Relaxed structures from a DFT study of AlCl3 adsorbed on diamond(111), with one H on each top C atom

They can include metastable forms and reference structures, such as a clean host or a free molecule. Learned potentials proposed many of the starting structures, and made any amorphous part.

A slab (AlC96Cl3H32), relaxed in r2SCAN+rVV10 with the first 48 atoms held:
132
Lattice="10.0616 0 0 -5.0308 8.7136 0 0 0 28" pbc="T T F"
H 1.258 0.726 5
H 3.773 0.726 5
H 6.288 0.726 5
H 8.804 0.726 5
H 0 2.905 5
H 2.515 2.905 5
H 5.031 2.905 5
H 7.546 2.905 5
H -1.258 5.083 5
H 1.258 5.083 5
H 3.773 5.083 5
H 6.288 5.083 5
H -2.515 7.261 5
H 0 7.261 5
H 2.515 7.261 5
H 5.031 7.261 5
C 1.258 0.726 6.101
C 3.773 0.726 6.101
C 6.288 0.726 6.101
C 8.804 0.726 6.101
C 0 2.905 6.101
C 2.515 2.905 6.101
C 5.031 2.905 6.101
C 7.546 2.905 6.101
C -1.258 5.083 6.101
C 1.258 5.083 6.101
C 3.773 5.083 6.101
C 6.288 5.083 6.101
C -2.515 7.261 6.101
C 0 7.261 6.101
C 2.515 7.261 6.101
C 5.031 7.261 6.101
C 0 0 6.615
C 2.515 0 6.615
C 5.031 0 6.615
C 7.546 0 6.615
C -1.258 2.178 6.615
C 1.258 2.178 6.615
C 3.773 2.178 6.615
C 6.288 2.178 6.615
C -2.515 4.357 6.615
C 0 4.357 6.615
C 2.515 4.357 6.615
C 5.031 4.357 6.615
C -3.773 6.535 6.615
C -1.258 6.535 6.615
C 1.258 6.535 6.615
C 3.773 6.535 6.615
C 0 0 8.155
C 2.515 0 8.155
C 5.03 0 8.155
C 7.546 0 8.155
C -1.257 2.179 8.156
C 1.258 2.179 8.155
C 3.772 2.179 8.156
C 6.288 2.179 8.155
C -2.515 4.357 8.155
C 0 4.357 8.155
C 2.515 4.357 8.155
C 5.031 4.357 8.155
C -3.773 6.535 8.155
C -1.258 6.535 8.155
C 1.258 6.535 8.156
C 3.773 6.535 8.155
C 0 1.452 8.668
C 2.515 1.452 8.668
C 5.032 1.452 8.667
C 7.545 1.452 8.667
C -1.258 3.631 8.668
C 1.258 3.631 8.669
C 3.773 3.631 8.668
C 6.288 3.631 8.667
C -2.516 5.809 8.668
C 0 5.809 8.668
C 2.516 5.809 8.668
C 5.031 5.809 8.668
C -3.773 7.987 8.668
C -1.258 7.987 8.667
C 1.258 7.988 8.667
C 3.774 7.987 8.667
C 0.001 1.452 10.215
C 2.515 1.452 10.215
C 5.028 1.454 10.219
C 7.549 1.454 10.219
C -1.257 3.631 10.215
C 1.258 3.631 10.216
C 3.773 3.631 10.215
C 6.288 3.632 10.213
C -2.515 5.809 10.216
C 0 5.808 10.215
C 2.515 5.808 10.215
C 5.031 5.809 10.216
C -3.773 7.987 10.216
C -1.259 7.987 10.213
C 1.258 7.984 10.219
C 3.774 7.987 10.213
C 1.258 0.726 10.704
C 3.771 0.724 10.702
C 6.288 0.726 10.688
C 8.806 0.724 10.702
C 0 2.904 10.704
C 2.516 2.904 10.704
C 5.032 2.907 10.702
C 7.545 2.907 10.702
C -1.258 5.083 10.704
C 1.258 5.083 10.704
C 3.773 5.083 10.704
C 6.288 5.083 10.703
C -2.516 7.261 10.703
C -0.003 7.261 10.702
C 2.518 7.261 10.702
C 5.031 7.261 10.703
H 1.258 0.727 11.807
H 3.765 0.722 11.804
H 6.288 0.726 11.821
H 8.812 0.722 11.804
H -0.002 2.903 11.808
H 2.517 2.903 11.808
H 5.03 2.913 11.804
H 7.547 2.913 11.804
H -1.257 5.082 11.807
H 1.258 5.085 11.808
H 3.772 5.082 11.807
H 6.288 5.081 11.807
H -2.514 7.262 11.807
H -0.008 7.256 11.804
H 2.523 7.256 11.804
H 5.029 7.262 11.807
Al 6.29 0.726 14.182
Cl 4.5 1.761 14.392
Cl 8.081 1.759 14.392
Cl 1.258 7.372 14.392

A slab (AlC96Cl3H32), relaxed in r2SCAN+rVV10 with the first 48 atoms held:
132
Lattice="10.0616 0 0 -5.0308 8.7136 0 0 0 28" pbc="T T F"
H 1.258 0.726 5
H 3.773 0.726 5
H 6.288 0.726 5
H 8.804 0.726 5
H 0 2.905 5
H 2.515 2.905 5
H 5.031 2.905 5
H 7.546 2.905 5
H -1.258 5.083 5
H 1.258 5.083 5
H 3.773 5.083 5
H 6.288 5.083 5
H -2.515 7.261 5
H 0 7.261 5
H 2.515 7.261 5
H 5.031 7.261 5
C 1.258 0.726 6.101
C 3.773 0.726 6.101
C 6.288 0.726 6.101
C 8.804 0.726 6.101
C 0 2.905 6.101
C 2.515 2.905 6.101
C 5.031 2.905 6.101
C 7.546 2.905 6.101
C -1.258 5.083 6.101
C 1.258 5.083 6.101
C 3.773 5.083 6.101
C 6.288 5.083 6.101
C -2.515 7.261 6.101
C 0 7.261 6.101
C 2.515 7.261 6.101
C 5.031 7.261 6.101
C 0 0 6.615
C 2.515 0 6.615
C 5.031 0 6.615
C 7.546 0 6.615
C -1.258 2.178 6.615
C 1.258 2.178 6.615
C 3.773 2.178 6.615
C 6.288 2.178 6.615
C -2.515 4.357 6.615
C 0 4.357 6.615
C 2.515 4.357 6.615
C 5.031 4.357 6.615
C -3.773 6.535 6.615
C -1.258 6.535 6.615
C 1.258 6.535 6.615
C 3.773 6.535 6.615
C 0 0 8.155
C 2.515 0 8.156
C 5.031 0 8.156
C 7.547 0 8.156
C -1.258 2.178 8.155
C 1.257 2.178 8.155
C 3.773 2.178 8.155
C 6.288 2.178 8.155
C -2.516 4.357 8.155
C 0 4.356 8.156
C 2.515 4.357 8.155
C 5.031 4.357 8.155
C -3.773 6.535 8.155
C -1.258 6.535 8.155
C 1.258 6.535 8.156
C 3.773 6.535 8.155
C 0 1.452 8.669
C 2.515 1.452 8.668
C 5.031 1.453 8.667
C 7.546 1.452 8.668
C -1.258 3.63 8.668
C 1.258 3.63 8.668
C 3.773 3.631 8.668
C 6.288 3.631 8.668
C -2.516 5.809 8.667
C 0 5.81 8.667
C 2.516 5.809 8.667
C 5.031 5.809 8.668
C -3.774 7.987 8.668
C -1.257 7.987 8.667
C 1.257 7.987 8.667
C 3.773 7.987 8.668
C 0 1.452 10.216
C 2.515 1.452 10.215
C 5.031 1.453 10.213
C 7.547 1.452 10.215
C -1.258 3.63 10.215
C 1.258 3.63 10.215
C 3.773 3.631 10.216
C 6.288 3.631 10.216
C -2.516 5.808 10.213
C 0 5.806 10.219
C 2.516 5.808 10.213
C 5.031 5.809 10.216
C -3.774 7.987 10.215
C -1.261 7.989 10.219
C 1.26 7.989 10.219
C 3.774 7.987 10.215
C 1.258 0.726 10.704
C 3.774 0.729 10.703
C 6.288 0.729 10.703
C 8.804 0.726 10.704
C 0 2.905 10.704
C 2.515 2.904 10.704
C 5.031 2.905 10.703
C 7.546 2.904 10.704
C -1.26 5.082 10.702
C 1.26 5.082 10.702
C 3.773 5.083 10.703
C 6.288 5.083 10.703
C -2.518 7.259 10.702
C 0 7.261 10.688
C 2.517 7.259 10.702
C 5.031 7.261 10.704
H 1.259 0.725 11.808
H 3.772 0.735 11.805
H 6.289 0.735 11.805
H 8.802 0.725 11.808
H 0 2.907 11.807
H 2.515 2.904 11.807
H 5.031 2.902 11.807
H 7.547 2.904 11.807
H -1.265 5.078 11.804
H 1.265 5.078 11.804
H 3.771 5.084 11.807
H 6.29 5.084 11.807
H -2.524 7.257 11.804
H 0 7.261 11.82
H 2.524 7.257 11.804
H 5.031 7.262 11.807
Al 0.002 7.232 14.188
Cl -0.002 5.164 14.394
Cl -1.787 8.27 14.397
Cl 1.794 8.263 14.397

A slab (AlC96Cl3H32), relaxed in r2SCAN+rVV10 with the first 48 atoms held:
132
Lattice="10.0616 0 0 -5.0308 8.7136 0 0 0 28" pbc="T T F"
H 1.258 0.726 5
H 3.773 0.726 5
H 6.288 0.726 5
H 8.804 0.726 5
H 0 2.905 5
H 2.515 2.905 5
H 5.031 2.905 5
H 7.546 2.905 5
H -1.258 5.083 5
H 1.258 5.083 5
H 3.773 5.083 5
H 6.288 5.083 5
H -2.515 7.261 5
H 0 7.261 5
H 2.515 7.261 5
H 5.031 7.261 5
C 1.258 0.726 6.101
C 3.773 0.726 6.101
C 6.288 0.726 6.101
C 8.804 0.726 6.101
C 0 2.905 6.101
C 2.515 2.905 6.101
C 5.031 2.905 6.101
C 7.546 2.905 6.101
C -1.258 5.083 6.101
C 1.258 5.083 6.101
C 3.773 5.083 6.101
C 6.288 5.083 6.101
C -2.515 7.261 6.101
C 0 7.261 6.101
C 2.515 7.261 6.101
C 5.031 7.261 6.101
C 0 0 6.615
C 2.515 0 6.615
C 5.031 0 6.615
C 7.546 0 6.615
C -1.258 2.178 6.615
C 1.258 2.178 6.615
C 3.773 2.178 6.615
C 6.288 2.178 6.615
C -2.515 4.357 6.615
C 0 4.357 6.615
C 2.515 4.357 6.615
C 5.031 4.357 6.615
C -3.773 6.535 6.615
C -1.258 6.535 6.615
C 1.258 6.535 6.615
C 3.773 6.535 6.615
C 0 0 8.155
C 2.515 0 8.156
C 5.031 0 8.155
C 7.546 0 8.155
C -1.258 2.178 8.155
C 1.257 2.178 8.155
C 3.773 2.178 8.155
C 6.288 2.178 8.155
C -2.516 4.357 8.155
C 0 4.357 8.155
C 2.515 4.357 8.155
C 5.031 4.357 8.155
C -3.773 6.535 8.156
C -1.258 6.535 8.156
C 1.257 6.535 8.155
C 3.773 6.535 8.155
C 0 1.452 8.668
C 2.515 1.452 8.668
C 5.031 1.452 8.668
C 7.546 1.452 8.668
C -1.258 3.631 8.668
C 1.258 3.631 8.666
C 3.773 3.631 8.667
C 6.289 3.631 8.668
C -2.516 5.809 8.669
C 0 5.809 8.668
C 2.515 5.809 8.667
C 5.031 5.809 8.668
C -3.773 7.987 8.669
C -1.258 7.987 8.669
C 1.257 7.988 8.668
C 3.773 7.988 8.668
C 0 1.452 10.214
C 2.515 1.451 10.216
C 5.031 1.452 10.215
C 7.546 1.452 10.216
C -1.258 3.631 10.215
C 1.256 3.63 10.215
C 3.774 3.63 10.215
C 6.289 3.631 10.215
C -2.516 5.809 10.217
C -0.001 5.81 10.216
C 2.515 5.81 10.215
C 5.032 5.81 10.216
C -3.773 7.987 10.217
C -1.258 7.988 10.217
C 1.257 7.988 10.214
C 3.773 7.988 10.214
C 1.257 0.726 10.704
C 3.773 0.726 10.704
C 6.288 0.726 10.703
C 8.804 0.726 10.703
C -0.001 2.904 10.702
C 2.515 2.905 10.698
C 5.032 2.904 10.702
C 7.546 2.904 10.703
C -1.258 5.082 10.704
C 1.258 5.083 10.697
C 3.773 5.082 10.698
C 6.288 5.082 10.704
C -2.516 7.261 10.704
C 0 7.262 10.704
C 2.515 7.263 10.702
C 5.03 7.262 10.704
H 1.256 0.728 11.808
H 3.774 0.728 11.808
H 6.288 0.726 11.807
H 8.804 0.726 11.807
H -0.003 2.902 11.803
H 2.514 2.898 11.806
H 5.034 2.904 11.804
H 7.546 2.905 11.807
H -1.257 5.081 11.808
H 1.252 5.086 11.807
H 3.779 5.085 11.807
H 6.288 5.081 11.808
H -2.516 7.261 11.808
H 0.002 7.262 11.808
H 2.515 7.266 11.803
H 5.028 7.262 11.808
Al 2.407 4.418 14.416
Cl 4.041 3.148 14.53
Cl 0.49 3.64 14.531
Cl 2.69 6.467 14.528

A slab (C96H32), relaxed in r2SCAN+rVV10 with the first 48 atoms held:
128
Lattice="10.0616 0 0 -5.0308 8.7136 0 0 0 24" pbc="T T F"
H 1.258 0.726 5
H 3.773 0.726 5
H 6.288 0.726 5
H 8.804 0.726 5
H 0 2.905 5
H 2.515 2.905 5
H 5.031 2.905 5
H 7.546 2.905 5
H -1.258 5.083 5
H 1.258 5.083 5
H 3.773 5.083 5
H 6.288 5.083 5
H -2.515 7.261 5
H 0 7.261 5
H 2.515 7.261 5
H 5.031 7.261 5
C 1.258 0.726 6.101
C 3.773 0.726 6.101
C 6.288 0.726 6.101
C 8.804 0.726 6.101
C 0 2.905 6.101
C 2.515 2.905 6.101
C 5.031 2.905 6.101
C 7.546 2.905 6.101
C -1.258 5.083 6.101
C 1.258 5.083 6.101
C 3.773 5.083 6.101
C 6.288 5.083 6.101
C -2.515 7.261 6.101
C 0 7.261 6.101
C 2.515 7.261 6.101
C 5.031 7.261 6.101
C 0 0 6.615
C 2.515 0 6.615
C 5.031 0 6.615
C 7.546 0 6.615
C -1.258 2.178 6.615
C 1.258 2.178 6.615
C 3.773 2.178 6.615
C 6.288 2.178 6.615
C -2.515 4.357 6.615
C 0 4.357 6.615
C 2.515 4.357 6.615
C 5.031 4.357 6.615
C -3.773 6.535 6.615
C -1.258 6.535 6.615
C 1.258 6.535 6.615
C 3.773 6.535 6.615
C 0 0 8.155
C 2.515 0 8.155
C 5.031 0 8.155
C 7.546 0 8.155
C -1.258 2.178 8.155
C 1.258 2.178 8.155
C 3.773 2.178 8.155
C 6.288 2.178 8.155
C -2.515 4.357 8.155
C 0 4.357 8.155
C 2.515 4.357 8.155
C 5.031 4.357 8.155
C -3.773 6.535 8.155
C -1.258 6.535 8.155
C 1.258 6.535 8.155
C 3.773 6.535 8.155
C 0 1.452 8.668
C 2.515 1.452 8.668
C 5.031 1.452 8.668
C 7.546 1.452 8.668
C -1.258 3.631 8.668
C 1.258 3.631 8.668
C 3.773 3.631 8.668
C 6.288 3.631 8.668
C -2.515 5.809 8.668
C 0 5.809 8.668
C 2.515 5.809 8.668
C 5.031 5.809 8.668
C -3.773 7.987 8.668
C -1.258 7.987 8.668
C 1.258 7.987 8.668
C 3.773 7.987 8.668
C 0 1.452 10.215
C 2.515 1.452 10.215
C 5.031 1.452 10.215
C 7.546 1.452 10.215
C -1.258 3.631 10.215
C 1.258 3.631 10.215
C 3.773 3.631 10.215
C 6.288 3.631 10.215
C -2.516 5.809 10.216
C 0 5.809 10.215
C 2.515 5.809 10.215
C 5.031 5.809 10.216
C -3.773 7.987 10.216
C -1.258 7.987 10.215
C 1.258 7.987 10.215
C 3.773 7.987 10.215
C 1.258 0.726 10.703
C 3.773 0.726 10.702
C 6.288 0.726 10.702
C 8.804 0.726 10.702
C 0 2.905 10.702
C 2.515 2.905 10.702
C 5.031 2.904 10.702
C 7.546 2.904 10.702
C -1.258 5.083 10.703
C 1.258 5.083 10.702
C 3.773 5.083 10.703
C 6.289 5.083 10.703
C -2.515 7.261 10.703
C 0 7.261 10.702
C 2.515 7.261 10.702
C 5.031 7.261 10.703
H 1.258 0.726 11.807
H 3.774 0.727 11.806
H 6.288 0.726 11.806
H 8.803 0.727 11.806
H 0 2.905 11.807
H 2.515 2.905 11.807
H 5.03 2.903 11.806
H 7.546 2.903 11.806
H -1.258 5.083 11.807
H 1.258 5.083 11.807
H 3.773 5.083 11.807
H 6.288 5.082 11.807
H -2.515 7.261 11.807
H 0.001 7.262 11.806
H 2.514 7.262 11.806
H 5.03 7.261 11.807
